Relaxed structures from a DFT study of an adlayer of NH2 on Ni/Si-terminated NiSi(111)

They can include metastable forms and reference structures, such as a clean host or a free molecule. Learned potentials proposed many of the starting structures, and made any amorphous part.

A slab (H2NNi42Si48), relaxed in rev-vdW-DF2 with the first 51 atoms held:
93
Lattice="12.2077 0 0 -3.6401 9.4845 0 0 0 25" pbc="T T F"
Si 10.925 0.632 6
Si 5.643 3.794 6
Si 0.36 6.955 6
Ni 10.224 2.833 6.214
Ni 4.942 5.995 6.214
Ni -0.341 9.156 6.214
Si 5.426 0.475 6.349
Si 0.144 3.637 6.349
Si 7.069 6.798 6.349
Si 1.746 1.488 6.425
Si 8.671 4.65 6.425
Si 3.389 7.811 6.425
Ni 3.874 2.291 6.56
Ni -1.409 5.453 6.56
Ni 5.516 8.614 6.56
Si 8.455 1.331 6.774
Si 3.172 4.492 6.774
Si -2.11 7.654 6.774
Ni 6.365 2.25 7.511
Ni 1.083 5.412 7.511
Ni 8.008 8.573 7.511
Ni -0.119 1.743 7.78
Ni 6.806 4.905 7.78
Ni 1.523 8.066 7.78
Si 9.998 2.662 8.517
Si 4.716 5.824 8.517
Si -0.567 8.985 8.517
Ni 2.372 1.702 8.731
Ni 9.297 4.863 8.731
Ni 4.015 8.025 8.731
Si 6.102 0.357 8.942
Si 4.499 2.505 8.866
Si 0.82 3.518 8.942
Si -0.783 5.667 8.866
Si 7.745 6.68 8.942
Si 6.142 8.828 8.866
Ni 8.229 1.16 9.077
Ni 2.947 4.321 9.077
Ni -2.336 7.483 9.077
Si 0.603 0.2 9.291
Si 7.528 3.361 9.291
Si 2.246 6.522 9.291
Ni 10.721 1.119 10.028
Ni 5.438 4.28 10.028
Ni 0.156 7.441 10.028
Ni 4.236 0.612 10.296
Ni -1.046 3.773 10.296
Ni 5.879 6.934 10.296
Si 2.147 1.531 11.033
Si 9.072 4.692 11.033
Si 3.789 7.854 11.033
Ni 6.726 0.559 11.226
Ni 8.365 6.877 11.225
Ni 1.423 3.726 11.258
Si 8.868 1.356 11.426
Si 3.573 4.501 11.416
Si -1.706 7.676 11.406
Si 5.172 2.368 11.498
Si -0.116 5.544 11.456
Si 6.814 8.69 11.484
Ni 0.383 0 11.566
Ni 7.315 3.166 11.578
Ni 2.022 6.33 11.578
Si -0.324 2.215 11.774
Si 6.603 5.385 11.797
Si 1.327 8.552 11.793
Ni 4.48 6.298 12.542
Ni -0.796 9.464 12.543
Ni 9.759 3.146 12.632
Ni -2 5.793 12.818
Ni 4.925 8.927 12.85
Ni 3.274 2.616 12.861
Si 6.558 0.3 13.63
Si 1.233 3.445 13.648
Si 8.195 6.591 13.63
Ni 5.717 2.531 13.725
Ni 0.435 5.682 13.68
Ni 7.374 8.83 13.709
Si 0.937 0.034 13.927
Ni -0.499 1.847 13.944
Si 7.838 3.253 13.942
Si 2.568 6.359 13.935
Si 9.498 1.206 13.999
Si 4.2 4.401 14.03
Ni 6.398 5.039 13.992
Si -1.06 7.552 14.015
Ni 1.148 8.188 13.983
Si 4.197 0.909 14.241
Si 5.837 7.237 14.235
Si -1.145 4.152 14.28
N -1.518 4.096 15.961
H 9.99 3.466 16.348
H -0.889 4.474 16.664

A slab (H2NNi42Si48), relaxed in rev-vdW-DF2 with the first 51 atoms held:
93
Lattice="12.2077 0 0 -3.6401 9.4845 0 0 0 25" pbc="T T F"
Si 10.925 0.632 6
Si 5.643 3.794 6
Si 0.36 6.955 6
Ni 10.224 2.833 6.214
Ni 4.942 5.995 6.214
Ni -0.341 9.156 6.214
Si 5.426 0.475 6.349
Si 0.144 3.637 6.349
Si 7.069 6.798 6.349
Si 1.746 1.488 6.425
Si 8.671 4.65 6.425
Si 3.389 7.811 6.425
Ni 3.874 2.291 6.56
Ni -1.409 5.453 6.56
Ni 5.516 8.614 6.56
Si 8.455 1.331 6.774
Si 3.172 4.492 6.774
Si -2.11 7.654 6.774
Ni 6.365 2.25 7.511
Ni 1.083 5.412 7.511
Ni 8.008 8.573 7.511
Ni -0.119 1.743 7.78
Ni 6.806 4.905 7.78
Ni 1.523 8.066 7.78
Si 9.998 2.662 8.517
Si 4.716 5.824 8.517
Si -0.567 8.985 8.517
Ni 2.372 1.702 8.731
Ni 9.297 4.863 8.731
Ni 4.015 8.025 8.731
Si 6.102 0.357 8.942
Si 4.499 2.505 8.866
Si 0.82 3.518 8.942
Si -0.783 5.667 8.866
Si 7.745 6.68 8.942
Si 6.142 8.828 8.866
Ni 8.229 1.16 9.077
Ni 2.947 4.321 9.077
Ni -2.336 7.483 9.077
Si 0.603 0.2 9.291
Si 7.528 3.361 9.291
Si 2.246 6.522 9.291
Ni 10.721 1.119 10.028
Ni 5.438 4.28 10.028
Ni 0.156 7.441 10.028
Ni 4.236 0.612 10.296
Ni -1.046 3.773 10.296
Ni 5.879 6.934 10.296
Si 2.147 1.531 11.033
Si 9.072 4.692 11.033
Si 3.789 7.854 11.033
Ni 6.721 0.556 11.211
Ni 1.457 3.726 11.206
Ni 8.364 6.869 11.229
Si 8.851 1.345 11.409
Si 3.587 4.522 11.409
Si -1.707 7.666 11.414
Si 5.17 2.365 11.477
Si -0.11 5.528 11.494
Si 6.811 8.682 11.498
Ni 0.382 0.008 11.58
Ni 7.314 3.155 11.574
Ni 2.024 6.331 11.573
Si -0.293 2.238 11.777
Si 6.586 5.389 11.799
Si 1.326 8.549 11.792
Ni -0.799 9.464 12.544
Ni 9.749 3.133 12.578
Ni 4.477 6.317 12.563
Ni 3.291 2.631 12.843
Ni -2.008 5.778 12.862
Ni 4.927 8.962 12.89
Si 6.525 0.285 13.603
Si 1.278 3.483 13.604
Si 8.174 6.613 13.632
Ni 5.734 2.558 13.692
Ni 0.433 5.71 13.717
Ni 7.379 8.848 13.741
Si 7.847 3.405 13.931
Si 2.562 6.418 13.943
Si 0.946 0.041 13.952
Si 9.608 1.194 13.967
Ni -0.446 1.877 13.965
Si 4.178 4.417 14.039
Ni 6.365 5.091 14.012
Si -1.079 7.569 14.023
Ni 1.118 8.209 13.982
Si 4.205 0.942 14.23
Si -1.059 4.083 14.255
Si 5.812 7.281 14.278
N 8.605 2.202 15.262
H 7.896 1.715 15.825
H 9.284 2.676 15.877

A slab (H2NNi42Si48), relaxed in rev-vdW-DF2 with the first 51 atoms held:
93
Lattice="12.2077 0 0 -3.6401 9.4845 0 0 0 25" pbc="T T F"
Si 10.925 0.632 6
Si 5.643 3.794 6
Si 0.36 6.955 6
Ni 10.224 2.833 6.214
Ni 4.942 5.995 6.214
Ni -0.341 9.156 6.214
Si 5.426 0.475 6.349
Si 0.144 3.637 6.349
Si 7.069 6.798 6.349
Si 1.746 1.488 6.425
Si 8.671 4.65 6.425
Si 3.389 7.811 6.425
Ni 3.874 2.291 6.56
Ni -1.409 5.453 6.56
Ni 5.516 8.614 6.56
Si 8.455 1.331 6.774
Si 3.172 4.492 6.774
Si -2.11 7.654 6.774
Ni 6.365 2.25 7.511
Ni 1.083 5.412 7.511
Ni 8.008 8.573 7.511
Ni -0.119 1.743 7.78
Ni 6.806 4.905 7.78
Ni 1.523 8.066 7.78
Si 9.998 2.662 8.517
Si 4.716 5.824 8.517
Si -0.567 8.985 8.517
Ni 2.372 1.702 8.731
Ni 9.297 4.863 8.731
Ni 4.015 8.025 8.731
Si 6.102 0.357 8.942
Si 4.499 2.505 8.866
Si 0.82 3.518 8.942
Si -0.783 5.667 8.866
Si 7.745 6.68 8.942
Si 6.142 8.828 8.866
Ni 8.229 1.16 9.077
Ni 2.947 4.321 9.077
Ni -2.336 7.483 9.077
Si 0.603 0.2 9.291
Si 7.528 3.361 9.291
Si 2.246 6.522 9.291
Ni 10.721 1.119 10.028
Ni 5.438 4.28 10.028
Ni 0.156 7.441 10.028
Ni 4.236 0.612 10.296
Ni -1.046 3.773 10.296
Ni 5.879 6.934 10.296
Si 2.147 1.531 11.033
Si 9.072 4.692 11.033
Si 3.789 7.854 11.033
Ni 1.44 3.715 11.224
Ni 8.369 6.882 11.226
Ni 6.706 0.564 11.258
Si 8.856 1.339 11.416
Si 3.576 4.515 11.406
Si -1.698 7.68 11.425
Si 5.167 2.382 11.456
Si -0.112 5.528 11.484
Si 6.814 8.691 11.497
Ni 0.39 0.005 11.578
Ni 7.304 3.169 11.578
Ni 2.025 6.323 11.566
Si -0.322 2.223 11.797
Si 6.61 5.391 11.793
Si 1.319 8.538 11.774
Ni 9.762 3.136 12.542
Ni 4.486 6.303 12.543
Ni -0.807 9.469 12.632
Ni 3.282 2.632 12.818
Ni -2.001 5.765 12.85
Ni 4.916 8.939 12.861
Si 6.515 0.284 13.648
Si 1.27 3.431 13.629
Si 8.2 6.624 13.63
Ni 5.718 2.522 13.68
Ni 0.448 5.669 13.709
Ni 7.359 8.854 13.725
Si 0.912 0.09 13.943
Si 7.851 3.199 13.935
Si 2.579 6.358 13.928
Ni 1.144 8.171 13.944
Si 9.482 1.24 14.03
Ni -0.527 1.878 13.992
Si 4.223 4.391 14.014
Ni 6.43 5.027 13.984
Si -1.067 7.529 13.998
Si -1.089 4.076 14.236
Si 5.839 7.232 14.242
Si 4.138 0.992 14.28
N 3.768 0.932 15.961
H 3.06 0.315 16.351
H 4.378 1.336 16.667

A slab (H2NNi42Si48), relaxed in rev-vdW-DF2 with the first 51 atoms held:
93
Lattice="12.2077 0 0 -3.6401 9.4845 0 0 0 25" pbc="T T F"
Si 10.925 0.632 6
Si 5.643 3.794 6
Si 0.36 6.955 6
Ni 10.224 2.833 6.214
Ni 4.942 5.995 6.214
Ni -0.341 9.156 6.214
Si 5.426 0.475 6.349
Si 0.144 3.637 6.349
Si 7.069 6.798 6.349
Si 1.746 1.488 6.425
Si 8.671 4.65 6.425
Si 3.389 7.811 6.425
Ni 3.874 2.291 6.56
Ni -1.409 5.453 6.56
Ni 5.516 8.614 6.56
Si 8.455 1.331 6.774
Si 3.172 4.492 6.774
Si -2.11 7.654 6.774
Ni 6.365 2.25 7.511
Ni 1.083 5.412 7.511
Ni 8.008 8.573 7.511
Ni -0.119 1.743 7.78
Ni 6.806 4.905 7.78
Ni 1.523 8.066 7.78
Si 9.998 2.662 8.517
Si 4.716 5.824 8.517
Si -0.567 8.985 8.517
Ni 2.372 1.702 8.731
Ni 9.297 4.863 8.731
Ni 4.015 8.025 8.731
Si 6.102 0.357 8.942
Si 4.499 2.505 8.866
Si 0.82 3.518 8.942
Si -0.783 5.667 8.866
Si 7.745 6.68 8.942
Si 6.142 8.828 8.866
Ni 8.229 1.16 9.077
Ni 2.947 4.321 9.077
Ni -2.336 7.483 9.077
Si 0.603 0.2 9.291
Si 7.528 3.361 9.291
Si 2.246 6.522 9.291
Ni 10.721 1.119 10.028
Ni 5.438 4.28 10.028
Ni 0.156 7.441 10.028
Ni 4.236 0.612 10.296
Ni -1.046 3.773 10.296
Ni 5.879 6.934 10.296
Si 2.147 1.531 11.033
Si 9.072 4.692 11.033
Si 3.789 7.854 11.033
Ni 6.722 0.553 11.224
Ni 1.444 3.72 11.226
Ni 8.348 6.887 11.258
Si 8.859 1.353 11.406
Si 3.585 4.519 11.425
Si -1.709 7.662 11.416
Si 5.171 2.367 11.484
Si -0.111 5.529 11.497
Si 6.809 8.705 11.456
Ni 0.379 0.008 11.578
Ni 7.308 3.161 11.566
Ni 2.033 6.328 11.578
Si -0.315 2.23 11.793
Si 6.601 5.376 11.774
Si 1.321 8.546 11.797
Ni 9.769 3.141 12.543
Ni -0.803 9.459 12.542
Ni 4.476 6.308 12.633
Ni 3.282 2.604 12.849
Ni 4.924 8.955 12.818
Ni -2.009 5.778 12.861
Si 6.553 0.27 13.629
Si 1.275 3.463 13.63
Si 8.158 6.607 13.647
Ni 5.73 2.507 13.709
Ni 0.434 5.693 13.725
Ni 7.36 8.845 13.68
Si 0.926 0.037 13.936
Si 7.862 3.195 13.927
Ni 6.427 5.009 13.944
Si 2.554 6.414 13.942
Si 9.506 1.23 14.014
Ni -0.495 1.865 13.984
Si 4.215 4.368 13.998
Si -1.083 7.563 14.03
Ni 1.115 8.201 13.992
Si 4.193 0.915 14.237
Si -1.087 4.071 14.242
Si 5.78 7.316 14.28
N 5.415 7.251 15.962
H 4.708 6.63 16.352
H 6.028 7.651 16.667

A slab (H8N4Ni42Si48), relaxed in rev-vdW-DF2 with the first 51 atoms held:
102
Lattice="12.2077 0 0 -3.6401 9.4845 0 0 0 25" pbc="T T F"
Si 10.925 0.632 6
Si 5.643 3.794 6
Si 0.36 6.955 6
Ni 10.224 2.833 6.214
Ni 4.942 5.995 6.214
Ni -0.341 9.156 6.214
Si 5.426 0.475 6.349
Si 0.144 3.637 6.349
Si 7.069 6.798 6.349
Si 1.746 1.488 6.425
Si 8.671 4.65 6.425
Si 3.389 7.811 6.425
Ni 3.874 2.291 6.56
Ni -1.409 5.453 6.56
Ni 5.516 8.614 6.56
Si 8.455 1.331 6.774
Si 3.172 4.492 6.774
Si -2.11 7.654 6.774
Ni 6.365 2.25 7.511
Ni 1.083 5.412 7.511
Ni 8.008 8.573 7.511
Ni -0.119 1.743 7.78
Ni 6.806 4.905 7.78
Ni 1.523 8.066 7.78
Si 9.998 2.662 8.517
Si 4.716 5.824 8.517
Si -0.567 8.985 8.517
Ni 2.372 1.702 8.731
Ni 9.297 4.863 8.731
Ni 4.015 8.025 8.731
Si 6.102 0.357 8.942
Si 4.499 2.505 8.866
Si 0.82 3.518 8.942
Si -0.783 5.667 8.866
Si 7.745 6.68 8.942
Si 6.142 8.828 8.866
Ni 8.229 1.16 9.077
Ni 2.947 4.321 9.077
Ni -2.336 7.483 9.077
Si 0.603 0.2 9.291
Si 7.528 3.361 9.291
Si 2.246 6.522 9.291
Ni 10.721 1.119 10.028
Ni 5.438 4.28 10.028
Ni 0.156 7.441 10.028
Ni 4.236 0.612 10.296
Ni -1.046 3.773 10.296
Ni 5.879 6.934 10.296
Si 2.147 1.531 11.033
Si 9.072 4.692 11.033
Si 3.789 7.854 11.033
Ni 6.718 0.542 11.221
Ni 1.435 3.741 11.239
Ni 8.36 6.892 11.254
Si 8.849 1.351 11.419
Si 3.578 4.518 11.427
Si -1.705 7.679 11.412
Si 5.156 2.358 11.494
Si -0.118 5.545 11.455
Si 6.801 8.706 11.466
Ni 0.379 0.007 11.581
Ni 7.307 3.153 11.579
Ni 2.037 6.32 11.576
Si -0.275 2.23 11.74
Si 6.629 5.391 11.748
Si 1.306 8.55 11.795
Ni 9.758 3.133 12.6
Ni 4.471 6.313 12.621
Ni -0.794 9.471 12.553
Ni -2.01 5.791 12.839
Ni 3.277 2.646 12.887
Ni 4.918 8.969 12.872
Si 6.506 0.265 13.618
Si 1.212 3.424 13.632
Ni 5.732 2.531 13.721
Ni 0.44 5.705 13.651
Si 8.152 6.587 13.653
Ni 7.39 8.829 13.688
Si 0.948 0.059 13.945
Ni -0.475 1.843 13.9
Si 7.848 3.355 13.913
Ni 6.413 5.059 13.933
Si 2.537 6.564 13.925
Si 9.598 1.174 13.982
Si 4.291 4.351 14.006
Si -1.095 7.556 14.02
Ni 1.069 8.246 14.003
Si -1.11 4.122 14.245
Si 4.165 0.963 14.285
Si 5.79 7.311 14.283
N 8.601 2.201 15.249
N 3.28 5.371 15.248
H 7.894 1.748 15.84
H 9.277 2.782 15.812
H 2.577 4.899 15.828
H 3.954 5.936 15.828
N 10.609 4.145 15.963
N 5.285 7.319 15.996
H -1.94 5.058 16.281
H 4.869 8.198 16.314
H -0.867 3.83 16.605
H 6.028 7.054 16.647

A slab (H8N4Ni42Si48), relaxed in rev-vdW-DF2 with the first 51 atoms held:
102
Lattice="12.2077 0 0 -3.6401 9.4845 0 0 0 25" pbc="T T F"
Si 10.925 0.632 6
Si 5.643 3.794 6
Si 0.36 6.955 6
Ni 10.224 2.833 6.214
Ni 4.942 5.995 6.214
Ni -0.341 9.156 6.214
Si 5.426 0.475 6.349
Si 0.144 3.637 6.349
Si 7.069 6.798 6.349
Si 1.746 1.488 6.425
Si 8.671 4.65 6.425
Si 3.389 7.811 6.425
Ni 3.874 2.291 6.56
Ni -1.409 5.453 6.56
Ni 5.516 8.614 6.56
Si 8.455 1.331 6.774
Si 3.172 4.492 6.774
Si -2.11 7.654 6.774
Ni 6.365 2.25 7.511
Ni 1.083 5.412 7.511
Ni 8.008 8.573 7.511
Ni -0.119 1.743 7.78
Ni 6.806 4.905 7.78
Ni 1.523 8.066 7.78
Si 9.998 2.662 8.517
Si 4.716 5.824 8.517
Si -0.567 8.985 8.517
Ni 2.372 1.702 8.731
Ni 9.297 4.863 8.731
Ni 4.015 8.025 8.731
Si 6.102 0.357 8.942
Si 4.499 2.505 8.866
Si 0.82 3.518 8.942
Si -0.783 5.667 8.866
Si 7.745 6.68 8.942
Si 6.142 8.828 8.866
Ni 8.229 1.16 9.077
Ni 2.947 4.321 9.077
Ni -2.336 7.483 9.077
Si 0.603 0.2 9.291
Si 7.528 3.361 9.291
Si 2.246 6.522 9.291
Ni 10.721 1.119 10.028
Ni 5.438 4.28 10.028
Ni 0.156 7.441 10.028
Ni 4.236 0.612 10.296
Ni -1.046 3.773 10.296
Ni 5.879 6.934 10.296
Si 2.147 1.531 11.033
Si 9.072 4.692 11.033
Si 3.789 7.854 11.033
Ni 6.724 0.581 11.247
Ni 8.345 6.889 11.247
Ni 1.421 3.716 11.269
Si 8.872 1.368 11.427
Si 3.573 4.513 11.428
Si -1.713 7.673 11.425
Si 6.808 8.707 11.446
Si 5.169 2.389 11.464
Si -0.125 5.542 11.463
Ni 7.319 3.168 11.576
Ni 2.019 6.332 11.591
Ni -3.245 9.475 11.573
Si 1.361 8.553 11.737
Si -0.343 2.219 11.78
Si 6.613 5.378 11.764
Ni 9.761 3.154 12.647
Ni 4.493 6.299 12.592
Ni -0.805 9.456 12.603
Ni 3.269 2.612 12.848
Ni -2.012 5.808 12.845
Ni 4.928 8.938 12.819
Si 6.537 0.257 13.64
Si 8.133 6.554 13.634
Ni 7.37 8.828 13.649
Ni 5.74 2.503 13.666
Si 1.221 3.419 13.655
Ni 0.462 5.657 13.698
Si 0.902 0.183 13.912
Si 7.839 3.274 13.937
Ni 6.38 5.017 13.931
Si 2.591 6.36 13.946
Ni 1.184 8.158 13.899
Si 9.486 1.184 14.005
Ni -0.549 1.891 13.97
Si 4.209 4.366 14.007
Si -0.963 7.484 13.986
Si 4.177 0.939 14.25
Si -1.166 4.191 14.3
Si 5.79 7.289 14.301
N -1.976 8.501 15.235
H -2.666 8.02 15.825
H -1.305 9.079 15.806
N 3.691 0.951 15.967
N -1.552 4.169 15.993
N 5.406 7.357 15.989
H 3.354 1.862 16.291
H 9.941 3.534 16.349
H 4.888 6.604 16.436
H 5.267 8.255 16.448
H 4.424 0.63 16.604
H -0.818 4.335 16.677

A slab (H8N4Ni42Si48), relaxed in rev-vdW-DF2 with the first 51 atoms held:
102
Lattice="12.2077 0 0 -3.6401 9.4845 0 0 0 25" pbc="T T F"
Si 10.925 0.632 6
Si 5.643 3.794 6
Si 0.36 6.955 6
Ni 10.224 2.833 6.214
Ni 4.942 5.995 6.214
Ni -0.341 9.156 6.214
Si 5.426 0.475 6.349
Si 0.144 3.637 6.349
Si 7.069 6.798 6.349
Si 1.746 1.488 6.425
Si 8.671 4.65 6.425
Si 3.389 7.811 6.425
Ni 3.874 2.291 6.56
Ni -1.409 5.453 6.56
Ni 5.516 8.614 6.56
Si 8.455 1.331 6.774
Si 3.172 4.492 6.774
Si -2.11 7.654 6.774
Ni 6.365 2.25 7.511
Ni 1.083 5.412 7.511
Ni 8.008 8.573 7.511
Ni -0.119 1.743 7.78
Ni 6.806 4.905 7.78
Ni 1.523 8.066 7.78
Si 9.998 2.662 8.517
Si 4.716 5.824 8.517
Si -0.567 8.985 8.517
Ni 2.372 1.702 8.731
Ni 9.297 4.863 8.731
Ni 4.015 8.025 8.731
Si 6.102 0.357 8.942
Si 4.499 2.505 8.866
Si 0.82 3.518 8.942
Si -0.783 5.667 8.866
Si 7.745 6.68 8.942
Si 6.142 8.828 8.866
Ni 8.229 1.16 9.077
Ni 2.947 4.321 9.077
Ni -2.336 7.483 9.077
Si 0.603 0.2 9.291
Si 7.528 3.361 9.291
Si 2.246 6.522 9.291
Ni 10.721 1.119 10.028
Ni 5.438 4.28 10.028
Ni 0.156 7.441 10.028
Ni 4.236 0.612 10.296
Ni -1.046 3.773 10.296
Ni 5.879 6.934 10.296
Si 2.147 1.531 11.033
Si 9.072 4.692 11.033
Si 3.789 7.854 11.033
Ni 1.42 3.728 11.248
Ni 8.366 6.904 11.245
Ni 6.705 0.555 11.268
Si 8.857 1.355 11.427
Si 3.57 4.512 11.423
Si -0.116 5.546 11.443
Si -1.691 7.694 11.423
Si 5.16 2.381 11.463
Si 6.813 8.713 11.461
Ni 0.397 0.003 11.572
Ni 7.306 3.171 11.595
Ni 2.037 6.314 11.578
Si 6.645 5.393 11.736
Si -0.317 2.216 11.77
Si 1.3 8.543 11.779
Ni 9.769 3.141 12.617
Ni 4.479 6.295 12.603
Ni -0.803 9.476 12.646
Ni 3.273 2.646 12.845
Ni -2 5.786 12.808
Ni 4.913 8.928 12.844
Si 1.211 3.393 13.631
Si 8.182 6.582 13.641
Si 6.507 0.257 13.653
Ni 5.745 2.495 13.701
Ni 0.447 5.666 13.653
Ni 7.384 8.822 13.664
Si 0.914 0.107 13.938
Ni -0.539 1.855 13.937
Ni 6.465 5.001 13.898
Si 2.548 6.51 13.913
Si 9.494 1.187 13.991
Si 7.867 3.206 13.954
Si 4.321 4.322 13.982
Si -1.08 7.507 14.008
Ni 1.093 8.213 13.97
Si 4.117 1.027 14.3
Si -1.141 4.155 14.28
Si 5.821 7.262 14.251
N 3.313 5.341 15.234
H 2.626 4.857 15.825
H 3.986 5.918 15.805
N 3.728 1.002 15.995
N -1.57 4.153 15.96
N 5.336 7.275 15.969
H 3.048 0.328 16.347
H 4.995 8.187 16.29
H 10.088 3.394 16.358
H -0.977 4.607 16.65
H 6.075 6.964 16.604
H 4.466 1.18 16.673

A slab (H8N4Ni42Si48), relaxed in rev-vdW-DF2 with the first 51 atoms held:
102
Lattice="12.2077 0 0 -3.6401 9.4845 0 0 0 25" pbc="T T F"
Si 10.925 0.632 6
Si 5.643 3.794 6
Si 0.36 6.955 6
Ni 10.224 2.833 6.214
Ni 4.942 5.995 6.214
Ni -0.341 9.156 6.214
Si 5.426 0.475 6.349
Si 0.144 3.637 6.349
Si 7.069 6.798 6.349
Si 1.746 1.488 6.425
Si 8.671 4.65 6.425
Si 3.389 7.811 6.425
Ni 3.874 2.291 6.56
Ni -1.409 5.453 6.56
Ni 5.516 8.614 6.56
Si 8.455 1.331 6.774
Si 3.172 4.492 6.774
Si -2.11 7.654 6.774
Ni 6.365 2.25 7.511
Ni 1.083 5.412 7.511
Ni 8.008 8.573 7.511
Ni -0.119 1.743 7.78
Ni 6.806 4.905 7.78
Ni 1.523 8.066 7.78
Si 9.998 2.662 8.517
Si 4.716 5.824 8.517
Si -0.567 8.985 8.517
Ni 2.372 1.702 8.731
Ni 9.297 4.863 8.731
Ni 4.015 8.025 8.731
Si 6.102 0.357 8.942
Si 4.499 2.505 8.866
Si 0.82 3.518 8.942
Si -0.783 5.667 8.866
Si 7.745 6.68 8.942
Si 6.142 8.828 8.866
Ni 8.229 1.16 9.077
Ni 2.947 4.321 9.077
Ni -2.336 7.483 9.077
Si 0.603 0.2 9.291
Si 7.528 3.361 9.291
Si 2.246 6.522 9.291
Ni 10.721 1.119 10.028
Ni 5.438 4.28 10.028
Ni 0.156 7.441 10.028
Ni 4.236 0.612 10.296
Ni -1.046 3.773 10.296
Ni 5.879 6.934 10.296
Si 2.147 1.531 11.033
Si 9.072 4.692 11.033
Si 3.789 7.854 11.033
Ni 6.706 0.568 11.247
Ni 1.452 3.746 11.189
Ni 8.367 6.883 11.261
Si 8.848 1.356 11.422
Si 3.58 4.52 11.408
Si -1.7 7.694 11.427
Si 6.806 8.701 11.444
Si 5.157 2.381 11.456
Si -0.113 5.548 11.454
Ni 0.39 0.046 11.645
Ni 7.315 3.157 11.573
Ni 2.021 6.336 11.576
Si -0.277 2.245 11.752
Si 6.582 5.385 11.796
Si 1.323 8.548 11.771
Ni 4.488 6.309 12.546
Ni 9.772 3.139 12.611
Ni -0.813 9.472 12.631
Ni 3.263 2.637 12.831
Ni -2.001 5.773 12.827
Ni 4.923 8.957 12.876
Si 1.273 3.568 13.55
Si 6.493 0.26 13.632
Si 8.158 6.537 13.641
Ni 5.723 2.54 13.653
Ni 0.447 5.725 13.678
Ni 7.343 8.767 13.657
Ni -0.423 1.895 13.94
Si 7.83 3.357 13.922
Si 2.588 6.42 13.938
Ni 1.128 8.193 13.941
Si 9.629 1.177 13.961
Si 4.174 4.405 14.029
Ni 6.36 5.055 14.01
Si -1.044 7.514 14.036
Si -2.72 9.236 14.049
Si 4.157 0.989 14.271
Si -1.106 4.14 14.255
Si 5.776 7.252 14.291
N 8.614 2.18 15.232
N 0.766 1.005 15.359
H 1.661 1.412 15.685
H 7.929 1.694 15.825
H 9.279 2.764 15.803
N 3.709 1.157 15.975
N -1.58 4.151 15.976
H 0.23 0.662 16.161
H -1.925 5.059 16.301
H 3.807 0.314 16.546
H 4.144 1.949 16.452
H -0.834 3.848 16.607

A slab (H12N6Ni42Si48), relaxed in rev-vdW-DF2 with the first 51 atoms held:
108
Lattice="12.2077 0 0 -3.6401 9.4845 0 0 0 25" pbc="T T F"
Si 10.925 0.632 6
Si 5.643 3.794 6
Si 0.36 6.955 6
Ni 10.224 2.833 6.214
Ni 4.942 5.995 6.214
Ni -0.341 9.156 6.214
Si 5.426 0.475 6.349
Si 0.144 3.637 6.349
Si 7.069 6.798 6.349
Si 1.746 1.488 6.425
Si 8.671 4.65 6.425
Si 3.389 7.811 6.425
Ni 3.874 2.291 6.56
Ni -1.409 5.453 6.56
Ni 5.516 8.614 6.56
Si 8.455 1.331 6.774
Si 3.172 4.492 6.774
Si -2.11 7.654 6.774
Ni 6.365 2.25 7.511
Ni 1.083 5.412 7.511
Ni 8.008 8.573 7.511
Ni -0.119 1.743 7.78
Ni 6.806 4.905 7.78
Ni 1.523 8.066 7.78
Si 9.998 2.662 8.517
Si 4.716 5.824 8.517
Si -0.567 8.985 8.517
Ni 2.372 1.702 8.731
Ni 9.297 4.863 8.731
Ni 4.015 8.025 8.731
Si 6.102 0.357 8.942
Si 4.499 2.505 8.866
Si 0.82 3.518 8.942
Si -0.783 5.667 8.866
Si 7.745 6.68 8.942
Si 6.142 8.828 8.866
Ni 8.229 1.16 9.077
Ni 2.947 4.321 9.077
Ni -2.336 7.483 9.077
Si 0.603 0.2 9.291
Si 7.528 3.361 9.291
Si 2.246 6.522 9.291
Ni 10.721 1.119 10.028
Ni 5.438 4.28 10.028
Ni 0.156 7.441 10.028
Ni 4.236 0.612 10.296
Ni -1.046 3.773 10.296
Ni 5.879 6.934 10.296
Si 2.147 1.531 11.033
Si 9.072 4.692 11.033
Si 3.789 7.854 11.033
Ni 6.712 0.568 11.252
Ni 1.429 3.73 11.252
Ni 8.354 6.891 11.252
Si 8.855 1.355 11.423
Si 3.573 4.516 11.423
Si -1.71 7.678 11.423
Si 5.153 2.382 11.459
Si -0.13 5.544 11.459
Si 6.795 8.705 11.459
Ni 7.313 3.152 11.58
Ni 2.03 6.313 11.579
Ni -3.252 9.475 11.58
Si -0.292 2.229 11.745
Si 6.633 5.39 11.745
Si 1.35 8.552 11.745
Ni 9.764 3.145 12.611
Ni 4.481 6.307 12.61
Ni -0.801 9.468 12.61
Ni 3.274 2.646 12.871
Ni -2.008 5.807 12.871
Ni 4.917 8.968 12.871
Si 6.491 0.247 13.651
Ni 5.749 2.52 13.67
Si 1.208 3.408 13.651
Ni 0.466 5.682 13.67
Si 8.133 6.569 13.651
Ni 7.391 8.843 13.67
Si 0.928 0.223 13.904
Ni -0.526 1.896 13.93
Si 7.854 3.385 13.904
Ni 6.399 5.058 13.93
Si 2.571 6.547 13.904
Ni 1.117 8.22 13.93
Si 9.578 1.167 13.992
Si 4.295 4.329 13.992
Si -0.987 7.491 13.992
Si 4.156 0.992 14.276
Si -1.127 4.153 14.276
Si 5.798 7.314 14.276
N 8.572 2.204 15.242
N 3.289 5.367 15.242
N -1.993 8.528 15.242
H 7.845 1.755 15.811
H 9.244 2.77 15.822
H 2.561 4.918 15.811
H 3.961 5.932 15.822
H -2.72 8.079 15.812
H -1.321 9.094 15.822
N 3.649 0.996 15.996
N 10.574 4.157 15.996
N 5.292 7.318 15.996
H 3.277 1.894 16.317
H 10.202 5.055 16.317
H 4.92 8.216 16.318
H 4.391 0.702 16.636
H -0.892 3.864 16.636
H 6.034 7.024 16.636
